Relaxed structures: C2/c V2Se9(110) on Pmc21 AlInN2(100) [wurtzite (11-20)]

1 cell of V2Se9(110) on 2 of AlInN2(100), with [001] along [01-1]; the film is strained by −3.3% and −4.0% in the plane and +3.3% along its normal. The learned potential PET-MAD placed the film on the substrate, for up to three pairs of terminations. DFT then relaxed up to 6 Å on each side of the interface, with the rest of the substrate held and the rest of the film rigid, and the same atoms of each slab alone.

The interface (24 Al, 24 In, 48 N, 54 Se and 12 V atoms), relaxed in r2SCAN+rVV10:
162
Lattice="5.3682 5.7621 0 -5.3682 5.7621 0 0 0 60.48" pbc="T T F"
N 1.823 2.096 7.891
N -0.86 3.668 7.889
N 1.823 7.858 7.891
N -0.86 9.431 7.889
Al 0.074 2.176 8.204
Al -2.609 3.588 8.204
Al 2.759 3.588 8.204
Al 0.074 7.938 8.204
In -0.026 4.79 9.476
In -2.71 6.738 9.475
In 2.658 6.738 9.475
In -0.026 10.552 9.476
N -0.536 1.093 9.597
N -3.219 4.671 9.598
N 2.15 4.671 9.598
N -0.536 6.856 9.597
Al 0.015 1.969 11.233
N 1.902 2.084 11.185
N -0.781 3.679 11.184
Al -2.668 3.794 11.233
Al 2.7 3.794 11.233
Al 0.015 7.731 11.233
N 1.902 7.846 11.185
N -0.781 9.441 11.184
N -0.499 1.093 12.846
N -3.183 4.669 12.846
In 0.004 4.748 12.846
N 2.185 4.669 12.846
In -2.68 6.776 12.846
In 2.688 6.776 12.846
N -0.499 6.855 12.846
In 0.004 10.511 12.846
Al 0.011 1.957 14.49
N 1.888 2.109 14.49
N -0.796 3.653 14.49
Al -2.673 3.805 14.49
Al 2.695 3.805 14.49
Al 0.011 7.719 14.49
N 1.888 7.871 14.49
N -0.796 9.415 14.49
N -0.499 1.093 16.134
N -3.183 4.669 16.134
In 0.004 4.748 16.134
N 2.185 4.669 16.134
In -2.68 6.776 16.134
In 2.688 6.776 16.134
N -0.499 6.855 16.134
In 0.004 10.511 16.134
Al 0.011 1.957 17.778
N 1.888 2.109 17.778
N -0.796 3.653 17.778
Al -2.673 3.805 17.778
Al 2.695 3.805 17.778
Al 0.011 7.719 17.778
N 1.888 7.871 17.778
N -0.796 9.415 17.778
N -0.499 1.093 19.422
N -3.183 4.669 19.422
In 0.004 4.748 19.422
N 2.185 4.669 19.422
In -2.68 6.776 19.422
In 2.688 6.776 19.422
N -0.499 6.855 19.422
In 0.004 10.511 19.422
Al 0.011 1.957 21.066
N 1.888 2.109 21.066
N -0.796 3.653 21.066
Al -2.673 3.805 21.066
Al 2.695 3.805 21.066
Al 0.011 7.719 21.066
N 1.888 7.871 21.066
N -0.796 9.415 21.066
N 2.124 4.679 22.641
N -0.553 6.846 22.615
N -0.497 1.07 22.713
N -3.173 4.674 22.737
In -0.044 4.763 22.727
In -2.712 6.773 22.721
In 2.674 6.776 22.775
In 0.003 10.493 22.753
Al 2.606 3.821 24.246
Al -0.053 7.742 24.198
N 1.811 7.947 24.34
Al -0.016 1.888 24.374
N -0.774 3.584 24.366
Al -2.641 3.779 24.351
N -0.889 9.407 24.357
N 1.886 2.058 24.463
N -0.413 6.607 25.632
N 2.215 4.845 25.764
N -0.521 1.068 25.985
In 0.082 4.529 26.052
N -2.89 4.635 26.102
In -2.463 6.867 26.079
In 4.367 4.766 26.217
In 1.7 6.939 26.242
Se -1.462 1.771 27.44
V -2.847 4.334 27.787
Se 0.221 8.994 27.89
Se -0.3 4.16 28.538
Se -2.087 6.481 28.735
Se -4.377 5.91 29.101
Se 0.87 7.072 30.088
Se 2.603 8.645 30.135
Se 3.679 5.472 30.313
Se -2.229 9.019 30.255
V 0.189 9.521 30.509
Se 0.241 2.543 32.491
V 3.619 4.28 32.48
Se 1.133 4.93 32.568
Se 0.716 10.737 32.694
Se 0.19 8.513 32.836
Se -2.953 7.831 33.281
Se 3.021 6.478 33.533
V 0.825 3.62 34.71
Se -1.526 4.512 34.701
Se 3.176 4.686 35.065
Se 0.024 1.529 35.831
Se 0.063 5.73 35.838
Se 2.278 8.331 36.614
Se 1.617 2.739 36.971
V -0.733 3.638 36.965
Se 2.331 6.598 38.208
Se -2.302 5.222 38.329
Se -0.605 8.287 38.571
Se -0.027 10.507 38.584
Se -1.155 2.342 39.182
Se -0.17 4.732 39.198
V 1.769 8.858 39.163
Se 1.661 1.961 40.784
Se 2.63 4.347 40.801
V -0.289 9.366 40.832
Se -3.282 4.171 41.43
Se 1.505 7.713 41.411
Se -1.587 7.229 41.665
Se 4.523 5.86 41.792
V 2.212 3.055 43.025
Se -0.138 3.947 43.015
Se -0.804 9.883 43.379
Se -3.956 6.726 44.146
Se 1.451 5.165 44.153
Se -1.702 2.003 44.929
V 0.654 3.072 45.279
Se -2.364 7.936 45.286
Se 3.719 6.033 46.523
Se -0.914 4.657 46.644
Se 1.359 9.916 46.882
Se 0.748 7.709 47.045
Se 0.263 1.806 47.49
V -2.202 2.535 47.491
Se 1.205 4.162 47.54
Se -1.397 9.83 48.931
V 1.138 8.915 49.199
Se -2.274 6.659 49.444
Se -1.85 3.64 49.716
Se 2.929 7.188 49.744
Se -4.647 5.545 50.021
Se -0.105 6.844 50.424
V -1.696 8.644 50.862
Se 1.357 2.851 51.507
Se 0.616 9.568 51.626
Se 2.806 4.246 52.637

The strained slab of C2/c V2Se9(110) alone (54 Se and 12 V atoms), relaxed in r2SCAN+rVV10:
66
Lattice="5.3682 5.7621 0 -5.3682 5.7621 0 0 0 38.4" pbc="T T F"
Se -1.598 2.21 6.63
Se 0.672 8.445 7.524
Se -0.112 3.598 7.711
V -2.439 3.698 8.307
Se -4.129 5.443 8.636
Se 0.622 6.701 9.114
Se -1.811 5.819 9.415
Se -2.192 8.677 9.403
Se 3.736 5.163 9.521
V 0.212 9.127 9.906
Se 2.729 8.39 10.304
Se 0.093 2.316 11.649
V 3.49 3.997 11.682
Se 1.026 4.699 11.675
Se 0.546 10.361 12.111
Se -0.055 8.139 12.2
Se -3.125 7.592 12.492
Se 2.918 6.239 12.669
V 0.665 3.405 13.865
Se -1.686 4.296 13.856
Se 3.017 4.471 14.22
Se -0.135 1.314 14.987
Se -0.097 5.514 14.994
Se 2.119 8.115 15.77
Se 1.457 2.524 16.127
V -0.893 3.422 16.12
Se 2.172 6.383 17.364
Se -2.461 5.007 17.485
Se -0.765 8.071 17.726
Se -0.186 10.291 17.739
Se -1.314 2.127 18.337
V 1.61 8.643 18.318
Se -0.329 4.517 18.354
Se 1.501 1.746 19.939
Se 2.471 4.132 19.956
V -0.448 9.151 19.987
Se -3.441 3.955 20.586
Se 1.345 7.498 20.567
Se -1.747 7.013 20.821
Se 4.363 5.645 20.947
V 2.053 2.84 22.18
Se -0.298 3.731 22.171
Se -0.964 9.667 22.535
Se 1.291 4.949 23.309
Se -4.115 6.511 23.302
Se 3.507 7.55 24.084
V 0.495 2.857 24.435
Se -2.523 7.721 24.442
Se 3.56 5.817 25.678
Se -1.073 4.441 25.799
Se 1.2 9.7 26.037
Se 0.589 7.493 26.201
Se 0.103 1.59 26.645
V 3.007 8.081 26.646
Se 1.045 3.947 26.695
Se -1.556 9.614 28.087
V 0.979 8.7 28.355
Se -2.433 6.444 28.6
Se -2.009 3.424 28.871
Se 2.77 6.973 28.9
Se -4.807 5.33 29.176
Se -0.265 6.629 29.579
V -1.855 8.428 30.017
Se 1.197 2.636 30.662
Se 0.457 9.353 30.781
Se 2.647 4.03 31.793

The interface (24 Al, 24 In, 48 N, 54 Se and 12 V atoms), relaxed in r2SCAN+rVV10:
162
Lattice="5.3682 5.7621 0 -5.3682 5.7621 0 0 0 57.6" pbc="T T F"
N -0.557 1.071 6.762
N -3.243 4.695 6.764
N 2.125 4.695 6.764
In 0.07 4.851 6.801
In -2.613 6.677 6.804
In 2.756 6.677 6.804
N -0.557 6.833 6.762
In 0.07 10.613 6.801
Al -0.011 1.952 8.323
N 1.869 2.113 8.307
N -0.814 3.653 8.307
Al -2.695 3.813 8.323
Al 2.674 3.813 8.323
Al -0.011 7.714 8.323
N 1.869 7.875 8.307
N -0.813 9.415 8.307
N -0.51 1.095 9.99
N -3.193 4.669 9.991
N 2.176 4.669 9.991
In -0.009 4.753 9.987
In -2.694 6.772 9.986
In 2.675 6.772 9.986
N -0.51 6.857 9.99
In -0.009 10.515 9.987
Al 0.011 1.957 11.622
N 1.888 2.109 11.622
N -0.796 3.653 11.622
Al -2.673 3.805 11.622
Al 2.695 3.805 11.622
Al 0.011 7.719 11.622
N 1.888 7.871 11.622
N -0.796 9.415 11.622
N -0.499 1.093 13.266
N -3.183 4.669 13.266
In 0.004 4.748 13.266
N 2.185 4.669 13.266
In -2.68 6.776 13.266
In 2.688 6.776 13.266
N -0.499 6.855 13.266
In 0.004 10.511 13.266
Al 0.011 1.957 14.91
N 1.888 2.109 14.91
N -0.796 3.653 14.91
Al -2.673 3.805 14.91
Al 2.695 3.805 14.91
Al 0.011 7.719 14.91
N 1.888 7.871 14.91
N -0.796 9.415 14.91
N -0.499 1.093 16.555
N -3.183 4.669 16.555
In 0.004 4.748 16.555
N 2.185 4.669 16.555
In -2.68 6.776 16.555
In 2.688 6.776 16.555
N -0.499 6.855 16.555
In 0.004 10.511 16.555
Al 0.011 1.957 18.199
N 1.888 2.109 18.199
N -0.796 3.653 18.199
Al -2.673 3.805 18.199
Al 2.695 3.805 18.199
Al 0.011 7.719 18.199
N 1.888 7.871 18.199
N -0.796 9.415 18.199
N -0.499 1.093 19.843
N -3.183 4.669 19.843
In 0.004 4.748 19.843
N 2.185 4.669 19.843
In -2.68 6.776 19.843
In 2.688 6.776 19.843
N -0.499 6.855 19.843
In 0.004 10.511 19.843
Al 2.705 3.786 21.449
Al 0.013 1.964 21.471
N 1.902 2.079 21.508
N -0.792 3.668 21.493
Al -2.669 3.802 21.458
Al 0.006 7.726 21.475
N 1.899 7.858 21.539
N -0.783 9.426 21.489
N 2.155 4.684 23.044
N -0.541 1.083 23.082
N -3.244 4.666 23.093
N -0.491 6.84 23.098
In -0.004 4.746 23.199
In 2.677 6.73 23.183
In -2.697 6.763 23.23
In -0.061 10.52 23.216
Al -2.598 3.673 24.489
Al 0.021 2.026 24.644
Al 2.672 3.672 24.557
N -0.863 3.615 24.749
Al -0.089 7.811 24.657
N 1.816 2.097 24.793
N -0.906 9.399 24.76
N 1.815 7.927 25.006
Se 1.303 4.918 26.432
Se 4.335 6.367 26.463
Se -0.476 6.467 26.676
V 2.011 7.246 26.738
Se -1.873 2.986 28.039
Se 3.856 4.261 28.515
Se -3.737 5.913 28.492
Se 1.267 2.424 28.634
Se 1.198 8.661 28.568
V -0.689 0.858 29.05
Se 2.31 5.869 29.233
Se -0.498 5.267 30.759
V -3.866 7.033 30.796
Se -1.396 7.679 30.777
Se -0.85 1.988 31.321
Se 4.967 5.5 31.321
Se -2.658 4.853 31.603
Se 2.167 3.495 31.77
V -1.026 6.411 32.971
Se 1.325 7.303 32.962
Se -3.378 7.477 33.326
Se -0.226 4.32 34.093
Se -0.264 8.521 34.1
Se 2.888 5.359 34.876
Se -1.818 5.53 35.233
V 0.532 6.428 35.227
Se 2.836 3.627 36.47
Se 2.1 8.013 36.591
Se -0.174 1.773 36.845
Se 0.404 11.078 36.833
Se 0.953 5.133 37.444
V 3.398 5.887 37.424
Se -0.032 7.523 37.46
Se -1.862 4.752 39.045
V 0.087 0.633 39.094
Se -2.832 7.138 39.062
Se 3.662 4.742 39.673
Se 3.08 6.962 39.692
Se 1.386 10.02 39.927
Se 0.644 2.889 40.053
V -2.414 5.846 41.286
Se -0.063 6.738 41.277
Se 0.603 1.149 41.641
Se -1.614 3.755 42.408
Se -1.652 7.955 42.415
Se 1.5 4.794 43.19
Se -3.206 4.965 43.547
V -0.856 5.863 43.541
Se 1.448 3.062 44.785
Se 0.712 7.448 44.905
Se 3.808 6.945 45.143
Se -0.95 10.499 45.307
Se -0.464 4.597 45.751
V 2.001 5.325 45.752
Se -1.406 6.953 45.801
Se -4.173 6.859 47.193
V 4.029 5.944 47.461
Se -3.296 3.688 47.706
Se 2.237 4.217 48.006
Se 1.649 6.431 47.977
Se -0.922 2.574 48.282
Se -0.096 9.635 48.685
V -3.874 5.673 49.124
Se -1.558 5.642 49.768
Se 4.551 6.597 49.887
Se -3.008 7.037 50.899
